Relaxed structures: Im-3m Nb(111) on C2/c Y2SiO5(11-1)

4 cells of Nb(111) on 1 of Y2SiO5(11-1), with [1-21] along [1-10]; the film is strained by +2.5% and −1.6% in the plane and −0.6% along its normal. The learned potential PET-MAD placed the film on the substrate, for up to three pairs of terminations. DFT then relaxed up to 6 Å on each side of the interface, with the rest of the substrate held and the rest of the film rigid, and the same atoms of each slab alone.

The interface (Nb52O80Si16Y32), relaxed in r2SCAN+rVV10:
180
Lattice="7.9476 0 0 -0.1044 9.5448 0 0 0 48" pbc="T T F"
O 3.548 8.671 7.006
O 0.922 3.661 7.178
Y 4.084 6.621 7.325
O 2.619 1.518 7.781
O 5.452 4.922 7.798
Y 1.409 8.827 7.869
Si 1.235 2.329 8.026
O 0.156 1.09 8.104
O 2.191 6.558 8.209
Y 4.394 0.55 8.582
Y 0.463 5.214 8.639
O 7.532 7.509 8.639
O 5.329 2.5 9.149
Si 5.303 4.134 9.202
O 4.872 7.447 9.154
O 1.173 2.959 9.57
Si 6.354 7.928 9.691
O 2.545 8.983 9.703
O 6.093 9.52 9.914
O 3.997 4.655 10.045
O 6.704 4.426 10.058
Y 7.222 1.972 10.466
Y 3.17 6.748 10.562
O 1.357 5.557 10.723
Si 2.288 0.057 11.188
O 6.557 7.28 11.167
Y 2.388 3.555 11.306
O 0.717 0.311 11.354
O 3.171 1.407 11.354
Y 7.481 5.396 11.973
O 2.825 8.429 12.114
O 0.404 3.325 12.238
O 6.283 1.477 12.473
O 3.729 5.921 12.637
Y 7.011 8.903 12.716
O 3.505 3.375 13.32
O 5.938 4.474 13.324
Y 4.277 1.236 13.35
O 0.182 7.056 13.431
Si 4.364 4.738 13.563
O 5.174 8.804 13.927
Y 7.342 2.803 14.119
Y 3.345 7.6 14.175
O 2.602 0.195 14.482
O 7.853 0.328 14.643
O 0.321 4.816 14.831
Si 0.208 6.441 14.939
O 4.047 5.287 15.08
O 5.449 1.877 15.198
Si 1.341 0.723 15.339
O 1.228 2.347 15.446
O 1.644 6.836 15.634
O 6.895 6.968 15.796
Y 6.048 9.109 16.103
Y 2.155 4.36 16.159
O 4.218 7.904 16.35
Si 5.132 2.426 16.715
O 1.367 0.107 16.847
Y 5.219 5.928 16.927
O 3.558 2.689 16.953
O 5.992 3.788 16.957
O 5.768 1.242 17.641
Y 2.381 7.805 17.562
O 3.214 5.686 17.805
O 1.163 3.862 18.064
O 6.556 8.306 18.227
Y 1.995 1.744 18.307
Y 7.105 3.621 18.941
O 6.333 5.761 18.912
O 0.818 6.859 18.916
O 3.01 9.441 19.022
Si 7.192 7.123 19.154
O 0.159 1.645 19.518
Y 2.222 5.189 19.71
Y 6.276 0.44 19.766
O 5.43 2.58 20.073
O 2.732 2.713 20.234
O 3.148 7.202 20.422
Si 3.036 8.826 20.53
O 6.875 7.672 20.671
O 0.329 4.262 20.789
Si 4.168 3.108 20.93
O 4.056 4.732 21.037
O 4.472 9.221 21.225
O 1.775 9.353 21.387
Y 1.032 1.949 21.694
Y 4.982 6.745 21.75
O 7.15 0.744 21.941
Si 0.012 4.811 22.305
O 4.194 2.493 22.438
O 6.386 5.075 22.544
O 0.871 6.173 22.548
Y 0.099 8.313 22.518
Y 5.313 0.645 23.153
O 0.648 3.628 23.232
O 6.041 8.072 23.396
O 3.893 6.273 23.627
O 1.521 1.128 23.805
Y 4.765 4.174 23.837
O 3.624 9.218 24.441
O 5.857 2.361 24.526
Y 1.959 6.009 24.621
O 1.163 8.182 24.672
Si 2.089 9.538 24.755
O 3.012 4.023 25.206
Y 5.058 7.595 25.305
Y 1.221 2.819 25.355
O 5.591 5.204 25.63
O 6.282 0.081 25.678
O 0.348 4.903 25.902
Si 6.05 1.666 25.968
O 1.941 0.64 26.256
O 3.208 6.474 26.441
O 7.493 2.106 26.579
Si 6.922 5.462 26.551
O 6.945 7.082 26.646
O 4.873 2.143 26.987
Y -0.009 8.975 27.037
Y 3.993 4.339 27.296
O 4.265 8.649 27.354
Si 3.356 7.389 27.799
O 2.213 3.054 27.939
O 6.42 4.717 27.932
Y 3.326 0.935 28.137
O 1.833 7.953 28.137
Y 7.402 2.795 28.698
O 7.436 0.507 28.814
O 4.163 6.361 28.786
Nb 2.161 3.134 30.047
Nb 5.809 5.269 30.031
Nb 5.927 0.218 30.184
Nb 1.578 7.725 30.234
Nb 4.33 7.533 30.849
Nb 0.607 0.575 30.862
Nb 4.616 2.844 30.924
Nb 0.539 5.197 31.052
Nb 3.233 0.501 31.702
Nb 7.217 2.851 31.839
Nb 7.043 7.577 31.766
Nb 3.163 5.286 31.858
Nb 5.859 0.443 32.818
Nb 1.908 2.871 32.823
Nb 5.793 5.23 32.813
Nb 1.793 7.714 32.885
Nb 4.516 2.845 33.742
Nb 4.437 7.623 33.746
Nb 0.569 0.508 33.757
Nb 0.494 5.266 33.767
Nb 3.204 0.505 34.691
Nb 7.149 2.874 34.692
Nb 3.16 5.262 34.708
Nb 7.075 7.647 34.685
Nb 5.84 0.493 35.632
Nb 1.84 2.88 35.632
Nb 5.788 5.266 35.632
Nb 1.788 7.652 35.632
Nb 0.526 0.498 36.572
Nb 4.473 2.884 36.572
Nb 0.473 5.27 36.572
Nb 4.421 7.656 36.572
Nb 3.159 0.502 37.524
Nb 7.106 2.888 37.524
Nb 3.107 5.274 37.524
Nb 7.054 7.661 37.524
Nb 5.804 0.505 38.432
Nb 1.804 2.891 38.432
Nb 5.752 5.277 38.432
Nb 1.752 7.664 38.432
Nb 0.505 0.507 39.491
Nb 4.452 2.894 39.491
Nb 0.453 5.28 39.491
Nb 4.4 7.666 39.491
Nb 3.141 0.51 40.292
Nb 7.088 2.896 40.292
Nb 3.089 5.282 40.292
Nb 7.036 7.668 40.292
Nb 5.78 0.514 40.983
Nb 1.78 2.9 40.983
Nb 5.728 5.286 40.983
Nb 1.728 7.672 40.983

The strained slab of Im-3m Nb(111) alone (Nb52), relaxed in r2SCAN+rVV10:
52
Lattice="7.9476 0 0 -0.1044 9.5448 0 0 0 24" pbc="T T F"
Nb 5.864 0.494 6.681
Nb 1.864 2.884 6.681
Nb 5.813 5.266 6.682
Nb 1.812 7.658 6.681
Nb 0.545 0.5 7.376
Nb 4.492 2.885 7.376
Nb 0.493 5.273 7.377
Nb 4.44 7.658 7.377
Nb 3.187 0.504 8.156
Nb 7.135 2.89 8.156
Nb 3.135 5.276 8.156
Nb 7.083 7.663 8.156
Nb 5.845 0.502 9.226
Nb 1.845 2.889 9.226
Nb 5.793 5.274 9.226
Nb 1.793 7.662 9.226
Nb 0.544 0.503 10.123
Nb 4.492 2.888 10.123
Nb 0.492 5.276 10.123
Nb 4.44 7.661 10.123
Nb 3.18 0.506 11.066
Nb 7.128 2.892 11.066
Nb 3.127 5.278 11.066
Nb 7.075 7.665 11.066
Nb 5.832 0.508 12
Nb 1.832 2.894 12
Nb 5.78 5.281 12
Nb 1.78 7.667 12
Nb 0.518 0.513 12.939
Nb 4.465 2.899 12.939
Nb 0.466 5.285 12.939
Nb 4.413 7.671 12.939
Nb 3.151 0.517 13.891
Nb 7.099 2.903 13.891
Nb 3.099 5.289 13.891
Nb 7.047 7.676 13.891
Nb 5.797 0.52 14.8
Nb 1.797 2.906 14.8
Nb 5.744 5.292 14.8
Nb 1.744 7.678 14.8
Nb 0.497 0.522 15.858
Nb 4.445 2.909 15.858
Nb 0.445 5.295 15.858
Nb 4.393 7.681 15.858
Nb 3.133 0.525 16.659
Nb 7.081 2.911 16.659
Nb 3.081 5.297 16.659
Nb 7.029 7.683 16.659
Nb 5.772 0.529 17.35
Nb 1.772 2.915 17.35
Nb 5.72 5.301 17.35
Nb 1.72 7.687 17.35
